Relaxed structures from a DFT study of a Si dangling bond (backed by three N) near the interface of Si3N4 on the polar faces of GaN

They can include metastable forms and reference structures, such as a clean host or a free molecule. Learned potentials proposed many of the starting structures, and made any amorphous part.

A reaction's end (Ga75H23N146Si50), relaxed in r2SCAN:
294
Lattice="11.4786 0 0 -0.4415 11.4701 0 -0.2932 -0.2245 23.9293" pbc="T T T"
H 7.249 10.305 0.025
N 10.162 1.234 0.453
N 0.034 6.632 0.548
N 9.186 4.406 0.692
N 1.688 0.435 0.844
N 6.996 1.968 0.8
N 3.843 2.717 0.844
N 0.764 3.568 0.845
N 6.132 4.982 0.769
N 2.169 8.859 0.832
N 10.54 9.638 0.784
N 4.304 11.093 0.787
N 3.059 5.778 0.866
N 8.305 7.357 0.929
N 5.266 8.081 0.895
N 7.42 10.406 1.015
Ga 8.74 2.501 1.256
Ga 10.136 7.842 1.349
Ga 9.234 10.974 1.321
Ga 6.531 0.275 1.45
Ga 0.405 1.681 1.364
Ga 5.695 3.173 1.413
Ga 10.952 4.878 1.423
Ga 4.754 6.264 1.415
Ga 1.786 7.032 1.366
Ga 0.843 10.185 1.386
Ga 3.374 0.904 1.458
Ga 2.586 4.088 1.468
Ga 7.847 5.562 1.462
Ga 3.918 9.339 1.494
Ga 7 8.617 1.559
N 0.358 1.744 3.34
N 8.798 2.507 3.273
N 10.97 4.836 3.343
N 10.108 7.85 3.311
N 9.223 10.941 3.299
N 6.535 0.2 3.403
N 3.476 0.951 3.407
N 5.657 3.263 3.372
N 2.573 4.005 3.409
N 7.877 5.552 3.381
N 4.817 6.32 3.385
N 1.695 7.093 3.352
N 3.911 9.367 3.413
N 0.817 10.126 3.361
N 7.004 8.615 3.463
Ga 1.684 0.453 3.989
Ga 10.094 1.24 3.993
Ga 7.015 1.999 3.961
Ga 3.903 2.737 4.03
Ga 0.805 3.512 3.999
Ga 9.213 4.27 3.984
Ga 6.104 5.033 4.021
Ga 3.026 5.81 3.983
Ga -0.049 6.606 4.016
Ga 8.354 7.338 4.016
Ga 2.123 8.865 4.021
Ga 10.534 9.65 3.976
Ga 7.458 10.43 4.007
Ga 5.231 8.086 4.058
Ga 4.346 11.16 4.056
N 7.01 1.99 5.932
N 9.217 4.278 5.934
N 3.024 5.809 5.948
N 10.532 9.651 5.935
N 1.69 0.46 5.961
N 10.096 1.227 5.957
N 3.904 2.746 5.979
N 0.812 3.513 5.955
N 6.117 5.036 5.962
N -0.063 6.587 5.963
N 8.346 7.348 5.956
N 5.229 8.099 5.991
N 2.132 8.879 5.97
N 7.457 10.417 5.958
N 4.345 11.163 6
Ga 6.562 0.212 6.598
Ga 3.448 0.969 6.621
Ga 0.383 1.734 6.624
Ga 8.765 2.496 6.586
Ga 5.676 3.247 6.592
Ga 2.579 4.028 6.6
Ga 10.983 4.792 6.59
Ga 7.886 5.557 6.563
Ga 4.786 6.303 6.6
Ga 1.715 7.09 6.593
Ga 10.105 7.882 6.599
Ga 7.006 8.628 6.575
Ga 3.897 9.374 6.612
Ga 0.811 10.155 6.621
Ga 9.219 10.914 6.609
N 8.762 2.5 8.538
N 5.67 3.241 8.543
N 10.996 4.795 8.541
N 7.882 5.57 8.499
N 4.791 6.293 8.546
N 1.721 7.094 8.534
N 10.112 7.91 8.548
N 6.998 8.63 8.518
N 6.551 0.198 8.559
N 3.448 0.972 8.577
N 0.393 1.731 8.597
N 2.581 4.024 8.558
N 3.895 9.36 8.551
N 0.82 10.153 8.593
N 9.218 10.912 8.568
Ga 9.208 4.305 9.124
Ga -0.05 6.607 9.135
Ga 8.338 7.359 9.119
Ga 5.237 8.086 9.141
Ga 10.089 1.231 9.193
Ga 6.996 1.982 9.187
Ga 3.901 2.755 9.215
Ga 0.837 3.518 9.239
Ga 6.131 5.022 9.156
Ga 3.016 5.805 9.199
Ga 2.137 8.863 9.224
Ga 7.447 10.4 9.184
Ga 4.321 11.145 9.172
Ga 1.711 0.447 9.285
Ga 10.549 9.684 9.284
N 9.202 4.346 11.046
N 8.348 7.383 11.033
N 10.067 1.245 11.132
N 6.144 4.989 11.106
N 3.008 5.807 11.144
N -0.054 6.644 11.052
N 5.248 8.05 11.078
N 4.279 11.097 11.107
N 6.995 1.963 11.155
N 3.9 2.762 11.171
N 0.832 3.53 11.235
N 2.15 8.838 11.181
N 7.435 10.395 11.151
N 1.725 0.434 11.273
N 10.559 9.747 11.316
Ga 10.968 4.875 11.641
Ga 6.481 0.154 11.707
Ga 8.777 2.569 11.69
Ga 7.874 5.629 11.708
Ga 4.8 6.254 11.709
Ga 10.095 7.902 11.732
Ga 7.001 8.59 11.704
Ga 5.673 3.223 11.776
Ga 1.678 7.056 11.817
Ga 3.936 9.286 11.753
Ga 3.5 0.97 11.855
Ga 0.353 1.717 11.852
Ga 2.606 4.057 11.921
Ga 9.13 11.002 11.864
Ga 0.932 10.107 12.013
H 3.821 1.135 13.446
H 0.206 1.521 13.388
N 6.095 -0.042 13.533
N 8.952 2.954 13.541
N 10.806 5.207 13.566
N 8.086 5.779 13.62
N 5.015 6.098 13.606
N 9.999 7.824 13.63
N 6.983 8.282 13.595
N 1.405 7.128 13.739
N 4.059 8.679 13.745
N 2.951 4.274 13.795
N 9.026 -0.015 13.923
N 5.574 3.13 13.858
H -0.009 4.539 13.991
N 1.563 9.815 13.963
H 6.545 3.368 14.093
Si 9.165 4.581 14.058
Si 8.402 7.419 14.148
H 4.267 9.617 14.124
Si 5.496 7.607 14.197
Si -0.215 6.839 14.263
H 0.443 2.652 14.446
Si 4.556 4.641 14.357
Si 5.566 1.3 14.542
Si 2.384 8.336 14.483
H 9.322 10.958 14.474
Si 6.954 11.159 14.606
Si 8.83 1.706 14.688
N 0.546 3.397 15.14
N 7.242 1.359 15.241
Si 2.167 3.903 15.258
Si 0.88 10.589 15.256
N 1.501 0.796 15.507
N 9.249 4.366 15.717
N 10.655 10.635 15.684
N 3.34 2.724 15.84
N 4.635 0.431 15.883
N 10.084 1.838 15.902
N 5.692 7.641 15.91
N 8.467 7.851 15.858
N 6.588 10.166 15.926
N -0.384 6.792 16.015
N 4.7 4.81 16.094
Si 10.617 3.462 16.167
N 2.802 8.038 16.171
Si -0.122 0.798 16.284
Si 3.002 1.161 16.281
H 9.053 5.133 16.344
N 1.948 5.254 16.387
Si 7.037 8.581 16.445
Si 9.804 7.578 16.9
Si 4.372 7.92 16.904
N 1.279 10.019 16.899
Si 5.263 10.854 16.912
Si 4.488 3.321 16.983
H 6.288 1.977 17.064
H 8.044 2.629 17.098
Si 3.437 5.388 17.204
Si 0.5 5.75 17.152
Si -0.373 10.191 17.304
H 7.802 3.174 17.533
N 4.245 9.569 17.534
N 11.075 4.196 17.619
Si 2.506 9.162 17.605
N 5.575 2.278 17.727
N 2.569 1.34 17.93
H 6.826 6.014 17.852
N 10.296 8.908 17.947
N -0.157 0.309 18.009
N 9.403 6.426 18.093
N 4.061 6.689 18.103
N 6.845 0.112 18.173
N 3.463 3.996 18.202
N 7.087 8.761 18.157
H 2.003 0.607 18.331
N 0.613 6.747 18.587
H 8.78 2.138 18.703
Si 7.939 5.984 18.815
Si 2.655 2.716 18.945
Si 7.37 10.356 18.884
Si 10.09 3.875 19.078
Si 5.892 1.25 19.159
N 9.673 2.201 19.184
N 2.111 8.844 19.342
Si 10.373 0.671 19.445
N 8.383 4.432 19.384
Si 10.577 6.509 19.375
N 8.978 10.664 19.517
Si 6.503 8.122 19.724
Si 10.108 9.287 19.651
Si 4.28 6.269 19.828
Si 1.61 7.262 19.946
N 4.97 -0.082 19.965
N 1.29 3.014 19.983
N 3.806 2.292 20.127
N 10.951 4.981 20.085
N 5.431 4.895 20.165
N 2.571 5.854 20.282
N 7.499 6.86 20.257
N 9.902 7.761 20.325
N 4.895 7.916 20.276
N 6.639 9.75 20.323
N 6.399 2.467 20.354
N 2.141 0.31 20.522
Si 7.123 4.025 20.452
Si 1.137 4.648 20.627
N -0.027 9.879 20.601
Si 1.719 10.054 20.592
Si 3.772 0.733 20.806
Si 4.894 3.362 20.751
Si 4.778 9.726 20.814
Si 1.132 1.586 21.076
H -0.387 10.686 21.128
N 10.998 0.911 21.167
Si 8.697 7.367 21.478
H 0.168 8.227 21.526
N 0.709 7.363 21.568
N 3.136 9.864 21.69
Si 7.262 10.09 21.923
N 8.364 0.28 22.159
N 7.364 4.288 22.187
N 0.781 4.826 22.335
N 8.209 8.743 22.326
N 4.521 3.63 22.413
N 9.549 6.02 22.368
N 5.531 10.137 22.413
H 7.565 0.818 22.517
N 4.081 0.933 22.481
Si 9.807 1.252 22.513
N 10.126 3.029 22.528
N 1.681 2.297 22.552
H 5.5 6.114 22.565
Si -0.159 6.234 22.654
Si 8.973 4.39 22.844
Si 5.788 4.716 22.949
Si 4.052 10.82 22.967
Si 3.433 2.402 23.052
Si 0.385 3.349 23.053
H 1.935 8.633 23.739
H 10.174 9.398 23.692
H 7.958 7.287 23.847
H 5.011 7.912 23.804

A reaction's end (Ga75H23N146Si50), relaxed in r2SCAN:
294
Lattice="11.4786 0 0 -0.4415 11.4701 0 -0.2932 -0.2245 23.9293" pbc="T T T"
H 7.246 10.302 0.025
N 10.158 1.232 0.447
N 0.032 6.631 0.548
N 9.181 4.406 0.688
N 1.685 0.434 0.842
N 6.991 1.967 0.798
N 3.837 2.716 0.842
N 0.76 3.568 0.84
N 6.13 4.982 0.765
N 2.167 8.858 0.832
N 10.538 9.637 0.784
N 4.301 11.093 0.785
N 3.056 5.778 0.864
N 8.303 7.357 0.929
N 5.264 8.08 0.894
N 7.416 10.406 1.014
Ga 8.736 2.5 1.253
Ga 10.134 7.842 1.35
Ga 9.232 10.974 1.319
Ga 6.528 0.275 1.448
Ga 0.402 1.68 1.361
Ga 5.69 3.173 1.41
Ga 10.948 4.876 1.422
Ga 4.751 6.263 1.414
Ga 1.784 7.031 1.367
Ga 0.841 10.184 1.386
Ga 3.371 0.903 1.457
Ga 2.582 4.088 1.466
Ga 7.844 5.562 1.461
Ga 3.916 9.34 1.493
Ga 6.997 8.616 1.56
N 0.356 1.743 3.338
N 8.796 2.506 3.27
N 10.967 4.834 3.341
N 10.106 7.849 3.312
N 9.22 10.94 3.298
N 6.533 0.199 3.402
N 3.474 0.95 3.406
N 5.654 3.262 3.369
N 2.57 4.004 3.408
N 7.875 5.551 3.381
N 4.815 6.319 3.384
N 1.693 7.092 3.352
N 3.91 9.366 3.412
N 0.815 10.125 3.36
N 7.002 8.615 3.464
Ga 1.681 0.452 3.988
Ga 10.091 1.239 3.992
Ga 7.012 1.998 3.96
Ga 3.901 2.736 4.028
Ga 0.803 3.511 3.998
Ga 9.21 4.269 3.983
Ga 6.102 5.032 4.021
Ga 3.025 5.809 3.983
Ga -0.052 6.604 4.016
Ga 8.351 7.337 4.017
Ga 2.122 8.864 4.021
Ga 10.531 9.649 3.976
Ga 7.456 10.43 4.007
Ga 5.229 8.085 4.058
Ga 4.344 11.159 4.056
N 7.008 1.989 5.931
N 9.216 4.277 5.934
N 3.024 5.807 5.947
N 10.53 9.65 5.935
N 1.689 0.459 5.96
N 10.094 1.225 5.956
N 3.903 2.745 5.978
N 0.81 3.512 5.954
N 6.116 5.035 5.962
N -0.065 6.585 5.963
N 8.344 7.346 5.958
N 5.228 8.097 5.992
N 2.131 8.878 5.969
N 7.455 10.416 5.959
N 4.344 11.162 5.999
Ga 6.561 0.211 6.6
Ga 3.447 0.967 6.622
Ga 0.381 1.733 6.623
Ga 8.764 2.494 6.586
Ga 5.675 3.246 6.593
Ga 2.578 4.026 6.599
Ga 10.981 4.791 6.59
Ga 7.885 5.555 6.564
Ga 4.785 6.302 6.6
Ga 1.714 7.088 6.592
Ga 10.104 7.88 6.6
Ga 7.005 8.627 6.577
Ga 3.896 9.373 6.613
Ga 0.81 10.153 6.62
Ga 9.217 10.913 6.61
N 8.761 2.499 8.539
N 5.67 3.239 8.544
N 10.996 4.793 8.542
N 7.883 5.568 8.501
N 4.792 6.291 8.547
N 1.722 7.092 8.533
N 10.111 7.908 8.549
N 6.999 8.63 8.521
N 6.55 0.197 8.562
N 3.448 0.969 8.576
N 0.391 1.728 8.595
N 2.581 4.021 8.557
N 3.895 9.36 8.552
N 0.819 10.15 8.592
N 9.217 10.911 8.57
Ga 9.208 4.303 9.128
Ga -0.05 6.605 9.134
Ga 8.337 7.357 9.122
Ga 5.237 8.085 9.141
Ga 10.089 1.229 9.195
Ga 6.996 1.982 9.19
Ga 3.901 2.752 9.216
Ga 0.837 3.514 9.237
Ga 6.132 5.019 9.158
Ga 3.017 5.803 9.198
Ga 2.137 8.862 9.223
Ga 7.446 10.4 9.189
Ga 4.321 11.144 9.178
Ga 1.71 0.444 9.283
Ga 10.548 9.682 9.284
N 8.349 7.379 11.036
N 10.067 1.244 11.134
N 9.204 4.343 11.052
N 6.146 4.987 11.11
N 3.01 5.804 11.143
N -0.052 6.642 11.052
N 5.25 8.049 11.078
N 4.282 11.096 11.114
N 6.997 1.964 11.159
N 3.901 2.758 11.171
N 0.833 3.525 11.232
N 2.151 8.836 11.18
N 7.433 10.396 11.159
N 1.722 0.429 11.264
N 10.558 9.744 11.318
Ga 10.973 4.872 11.639
Ga 6.48 0.159 11.718
Ga 8.778 2.566 11.697
Ga 7.876 5.625 11.717
Ga 4.802 6.254 11.705
Ga 10.097 7.899 11.732
Ga 7.003 8.588 11.705
Ga 5.671 3.22 11.779
Ga 1.681 7.053 11.816
Ga 3.937 9.285 11.752
Ga 3.493 0.966 11.865
Ga 0.355 1.711 11.85
Ga 2.607 4.052 11.916
Ga 9.131 11.001 11.867
Ga 0.933 10.106 12.011
H 3.76 1.118 13.444
H 0.212 1.51 13.386
N 8.957 2.95 13.549
N 6.108 -0.001 13.551
N 10.822 5.203 13.566
N 8.098 5.771 13.633
N 5.018 6.102 13.602
N 10.004 7.818 13.63
N 6.989 8.277 13.594
N 1.411 7.126 13.739
N 4.066 8.682 13.746
N 2.951 4.274 13.789
N 9.03 -0.009 13.935
N 5.578 3.137 13.872
H 0.008 4.533 13.989
N 1.569 9.811 13.961
H 6.549 3.39 14.095
Si 9.186 4.575 14.061
H 4.27 9.62 14.128
Si 8.408 7.416 14.151
Si 5.501 7.609 14.197
Si -0.208 6.837 14.265
H 0.476 2.628 14.446
Si 4.547 4.652 14.351
Si 2.39 8.335 14.482
H 9.327 10.96 14.483
Si 5.602 1.328 14.581
Si 6.964 11.173 14.622
Si 8.846 1.712 14.709
N 0.574 3.378 15.135
N 7.264 1.374 15.281
Si 2.183 3.903 15.259
Si 0.891 10.583 15.257
N 1.516 0.789 15.51
N 9.31 4.359 15.718
N 10.666 10.629 15.685
N 3.36 2.723 15.843
N 4.654 0.447 15.901
N 10.105 1.831 15.911
N 5.697 7.638 15.911
N 8.47 7.856 15.858
N 6.589 10.168 15.929
N -0.385 6.795 16.017
N 4.65 4.833 16.084
Si 10.658 3.445 16.168
N 2.806 8.034 16.17
Si -0.106 0.789 16.287
Si 3.015 1.163 16.281
H 9.124 5.128 16.343
H 6.765 4.51 16.433
N 1.932 5.252 16.387
Si 7.04 8.583 16.447
H 7.312 4.012 16.46
Si 9.804 7.582 16.901
Si 4.375 7.917 16.903
N 1.287 10.014 16.901
Si 5.269 10.856 16.92
Si 4.504 3.335 16.987
H 6.382 2.052 17.081
Si 3.414 5.394 17.206
Si 0.49 5.748 17.155
Si -0.364 10.186 17.307
N 4.249 9.567 17.533
N 11.089 4.192 17.621
Si 2.512 9.156 17.608
N 5.646 2.336 17.731
N 2.584 1.342 17.93
H 6.788 6.093 17.884
N 10.299 8.908 17.95
N -0.147 0.305 18.01
N 9.394 6.425 18.089
N 4.049 6.691 18.105
N 6.848 0.115 18.178
N 3.464 3.998 18.2
N 7.087 8.763 18.159
H 2.037 0.6 18.34
N 0.602 6.74 18.594
H 8.736 2.127 18.663
Si 7.924 5.992 18.809
Si 2.656 2.72 18.942
Si 7.367 10.356 18.887
Si 10.06 3.876 19.049
N 9.639 2.196 19.125
Si 5.898 1.262 19.157
N 8.347 4.418 19.331
N 2.105 8.842 19.343
Si 10.359 0.676 19.426
Si 10.563 6.504 19.377
N 8.975 10.665 19.511
Si 6.502 8.118 19.726
Si 10.106 9.289 19.652
Si 4.271 6.268 19.828
Si 1.602 7.26 19.949
N 4.968 -0.076 19.958
N 1.285 3.016 19.973
N 3.802 2.294 20.126
N 10.919 4.969 20.08
N 5.422 4.893 20.165
N 2.561 5.852 20.279
N 7.5 6.858 20.265
N 9.898 7.763 20.324
N 4.893 7.914 20.276
N 6.636 9.748 20.324
N 6.393 2.464 20.37
Si 7.111 4.027 20.436
N 2.136 0.311 20.517
Si 1.116 4.645 20.617
N -0.032 9.881 20.606
Si 1.714 10.056 20.592
Si 3.769 0.734 20.802
Si 4.889 3.361 20.757
Si 4.776 9.728 20.811
N 10.983 0.928 21.143
Si 1.124 1.589 21.064
H -0.391 10.695 21.122
Si 8.695 7.371 21.482
H 0.161 8.227 21.528
N 0.702 7.363 21.569
N 3.134 9.868 21.686
Si 7.258 10.092 21.923
N 8.357 0.284 22.152
N 7.362 4.295 22.175
N 0.769 4.825 22.326
N 8.209 8.749 22.328
N 4.514 3.633 22.416
N 9.545 6.024 22.371
N 5.526 10.14 22.411
H 7.557 0.824 22.502
N 4.074 0.934 22.478
Si 9.799 1.256 22.505
N 1.672 2.296 22.544
N 10.118 3.03 22.524
H 5.494 6.116 22.563
Si -0.164 6.234 22.656
Si 8.966 4.393 22.84
Si 5.785 4.719 22.944
Si 0.377 3.349 23.048
Si 4.048 10.823 22.965
Si 3.425 2.402 23.05
H 1.932 8.632 23.739
H 10.171 9.397 23.692
H 7.955 7.286 23.848
H 5.01 7.912 23.804

A reaction's end (Ga75H23N146Si50), relaxed in r2SCAN:
294
Lattice="11.4786 0 0 -0.4415 11.4701 0 -0.2932 -0.2245 23.9293" pbc="T T T"
H 7.25 10.295 0.029
N 10.162 1.226 0.451
N 0.036 6.624 0.552
N 9.185 4.399 0.692
N 1.689 0.428 0.846
N 6.995 1.961 0.802
N 3.841 2.709 0.846
N 0.764 3.562 0.844
N 6.135 4.976 0.769
N 2.171 8.852 0.836
N 10.542 9.631 0.788
N 4.305 11.087 0.789
N 3.06 5.772 0.868
N 8.307 7.351 0.933
N 5.268 8.074 0.898
N 7.421 10.399 1.018
Ga 8.74 2.494 1.257
Ga 9.236 10.967 1.323
Ga 0.406 1.674 1.365
Ga 5.695 3.167 1.414
Ga 10.952 4.87 1.426
Ga 4.755 6.257 1.418
Ga 1.788 7.025 1.371
Ga 10.138 7.835 1.354
Ga 0.845 10.178 1.39
Ga 6.532 0.269 1.452
Ga 3.375 0.897 1.461
Ga 2.586 4.082 1.47
Ga 7.848 5.556 1.465
Ga 3.92 9.333 1.497
Ga 7.001 8.61 1.564
N 0.36 1.737 3.342
N 8.8 2.5 3.274
N 10.971 4.828 3.345
N 10.11 7.843 3.315
N 9.224 10.933 3.302
N 6.537 0.192 3.406
N 3.478 0.944 3.41
N 5.658 3.256 3.374
N 2.574 3.998 3.412
N 7.879 5.545 3.385
N 4.819 6.312 3.388
N 1.697 7.085 3.356
N 3.914 9.36 3.416
N 0.819 10.119 3.364
N 7.006 8.608 3.468
Ga 1.685 0.446 3.992
Ga 10.095 1.232 3.996
Ga 7.016 1.992 3.964
Ga 3.905 2.73 4.032
Ga 0.807 3.505 4.002
Ga 9.214 4.263 3.987
Ga 6.106 5.025 4.025
Ga 3.029 5.803 3.987
Ga -0.048 6.598 4.02
Ga 8.356 7.331 4.021
Ga 2.126 8.858 4.025
Ga 10.535 9.643 3.979
Ga 7.46 10.423 4.011
Ga 5.233 8.079 4.062
Ga 4.348 11.153 4.06
N 7.013 1.983 5.935
N 9.22 4.27 5.938
N 10.534 9.643 5.939
N 1.693 0.452 5.964
N 10.098 1.219 5.96
N 3.908 2.738 5.982
N 0.815 3.506 5.958
N 6.12 5.028 5.966
N 3.028 5.801 5.951
N -0.061 6.579 5.966
N 8.348 7.34 5.962
N 5.232 8.091 5.996
N 2.136 8.872 5.973
N 7.459 10.41 5.963
N 4.348 11.155 6.003
Ga 6.565 0.205 6.604
Ga 3.451 0.961 6.626
Ga 0.385 1.726 6.627
Ga 8.768 2.488 6.59
Ga 5.679 3.239 6.597
Ga 2.583 4.019 6.603
Ga 10.985 4.784 6.594
Ga 7.889 5.549 6.568
Ga 4.79 6.295 6.604
Ga 1.719 7.082 6.596
Ga 10.108 7.874 6.604
Ga 7.009 8.621 6.581
Ga 3.9 9.367 6.617
Ga 0.814 10.146 6.624
Ga 9.221 10.907 6.614
N 8.765 2.493 8.543
N 5.674 3.233 8.548
N 11 4.787 8.546
N 7.887 5.561 8.505
N 1.726 7.085 8.537
N 7.003 8.623 8.525
N 6.555 0.191 8.566
N 3.453 0.962 8.58
N 0.395 1.722 8.599
N 2.585 4.014 8.561
N 4.796 6.285 8.551
N 10.115 7.901 8.553
N 3.899 9.353 8.556
N 0.823 10.143 8.595
N 9.221 10.905 8.575
Ga 9.212 4.297 9.132
Ga -0.046 6.599 9.138
Ga 8.342 7.35 9.126
Ga 5.241 8.079 9.145
Ga 10.093 1.223 9.199
Ga 7 1.975 9.194
Ga 3.905 2.746 9.22
Ga 0.841 3.508 9.241
Ga 6.136 5.013 9.162
Ga 3.021 5.796 9.202
Ga 2.141 8.855 9.227
Ga 7.45 10.393 9.193
Ga 4.326 11.137 9.182
Ga 1.714 0.437 9.286
Ga 10.553 9.675 9.288
N 8.353 7.372 11.04
N 10.071 1.237 11.138
N 9.209 4.337 11.056
N 6.151 4.981 11.114
N 3.014 5.798 11.147
N -0.048 6.635 11.056
N 5.254 8.043 11.082
N 4.286 11.09 11.118
N 7.001 1.958 11.163
N 3.905 2.752 11.175
N 0.838 3.519 11.236
N 2.155 8.829 11.184
N 7.437 10.39 11.163
N 1.726 0.422 11.267
N 10.562 9.738 11.322
Ga 10.977 4.865 11.643
Ga 6.484 0.152 11.722
Ga 8.783 2.56 11.701
Ga 7.881 5.618 11.721
Ga 4.806 6.247 11.709
Ga 10.101 7.892 11.736
Ga 7.007 8.582 11.709
Ga 5.675 3.214 11.782
Ga 1.685 7.047 11.82
Ga 3.941 9.279 11.755
Ga 3.497 0.959 11.869
Ga 0.359 1.705 11.854
Ga 2.611 4.046 11.921
Ga 9.135 10.995 11.872
Ga 0.937 10.1 12.014
H 3.759 1.111 13.448
H 0.217 1.503 13.39
N 6.113 -0.006 13.555
N 8.963 2.944 13.554
N 10.827 5.197 13.57
N 8.102 5.764 13.637
N 5.023 6.096 13.606
N 10.008 7.812 13.634
N 6.994 8.27 13.598
N 1.416 7.12 13.743
N 4.07 8.676 13.75
N 2.956 4.268 13.793
N 9.035 -0.016 13.939
N 5.583 3.131 13.876
H 0.013 4.527 13.993
N 1.574 9.805 13.965
H 6.553 3.385 14.099
Si 9.191 4.569 14.065
H 4.274 9.613 14.132
Si 8.412 7.409 14.155
Si 5.505 7.603 14.201
Si -0.203 6.831 14.269
H 0.48 2.623 14.45
Si 4.551 4.646 14.355
Si 2.394 8.328 14.486
H 9.332 10.954 14.487
Si 5.609 1.324 14.586
Si 6.969 11.167 14.626
Si 8.851 1.706 14.713
N 0.579 3.372 15.139
N 7.27 1.368 15.287
Si 2.188 3.897 15.264
Si 0.896 10.577 15.261
N 1.521 0.783 15.514
N 9.315 4.352 15.722
N 10.671 10.622 15.689
N 3.364 2.718 15.847
N 4.659 0.441 15.906
N 10.11 1.825 15.915
N 5.702 7.632 15.915
N 8.474 7.85 15.862
N 6.594 10.162 15.933
N -0.381 6.789 16.021
N 4.654 4.828 16.088
Si 10.663 3.439 16.172
N 2.811 8.028 16.174
Si -0.101 0.783 16.291
Si 3.02 1.157 16.285
H 9.131 5.123 16.347
H 7.319 4.015 16.449
H 6.766 4.508 16.443
N 1.936 5.246 16.391
Si 7.044 8.577 16.451
Si 9.808 7.576 16.906
Si 4.38 7.911 16.907
N 1.292 10.008 16.905
Si 5.273 10.851 16.924
Si 4.509 3.33 16.991
H 6.389 2.05 17.087
Si 3.418 5.389 17.21
Si 0.495 5.742 17.159
Si -0.359 10.18 17.311
N 4.253 9.561 17.537
N 11.093 4.186 17.626
Si 2.516 9.15 17.612
N 5.651 2.332 17.736
N 2.589 1.336 17.934
H 6.793 6.087 17.889
N -0.142 0.299 18.015
N 10.303 8.902 17.954
N 9.399 6.419 18.093
N 4.053 6.685 18.11
N 6.851 0.109 18.182
N 3.468 3.993 18.205
N 7.092 8.757 18.163
H 2.043 0.593 18.345
N 0.606 6.734 18.598
H 8.737 2.121 18.672
Si 7.929 5.986 18.814
Si 2.66 2.714 18.946
Si 7.372 10.35 18.891
N 9.643 2.191 19.129
Si 10.064 3.87 19.053
Si 5.902 1.256 19.161
N 8.351 4.412 19.336
N 2.11 8.836 19.348
Si 10.364 0.67 19.429
Si 10.567 6.498 19.381
N 8.979 10.659 19.515
Si 6.506 8.112 19.73
Si 10.11 9.283 19.657
Si 4.276 6.262 19.832
N 4.972 -0.082 19.962
N 1.289 3.01 19.977
Si 1.606 7.254 19.953
N 3.807 2.288 20.129
N 10.924 4.963 20.083
N 5.427 4.887 20.169
N 2.565 5.846 20.283
N 7.504 6.851 20.269
N 9.902 7.757 20.328
N 4.897 7.908 20.28
N 6.64 9.742 20.328
N 6.397 2.458 20.374
Si 7.115 4.021 20.441
N 2.14 0.305 20.52
Si 1.121 4.639 20.621
N -0.028 9.875 20.611
Si 1.718 10.05 20.596
Si 3.773 0.728 20.806
Si 4.893 3.355 20.761
Si 4.78 9.722 20.814
N 10.988 0.921 21.147
Si 1.128 1.583 21.068
H -0.387 10.689 21.127
Si 8.699 7.364 21.486
H 0.166 8.221 21.532
N 0.706 7.357 21.573
N 3.138 9.862 21.69
Si 7.262 10.086 21.926
N 8.361 0.278 22.156
N 7.366 4.289 22.179
N 0.774 4.819 22.33
N 8.213 8.743 22.332
N 4.518 3.627 22.42
N 9.549 6.018 22.375
N 5.531 10.135 22.415
H 7.561 0.818 22.508
N 4.078 0.928 22.482
Si 9.803 1.249 22.509
N 1.676 2.29 22.548
N 10.122 3.024 22.528
H 5.498 6.11 22.567
Si -0.16 6.228 22.66
Si 8.971 4.386 22.844
Si 5.789 4.713 22.948
Si 4.052 10.817 22.969
Si 3.43 2.396 23.055
Si 0.381 3.342 23.052
H 1.936 8.626 23.743
H 10.175 9.391 23.696
H 5.014 7.906 23.808
H 7.959 7.279 23.852
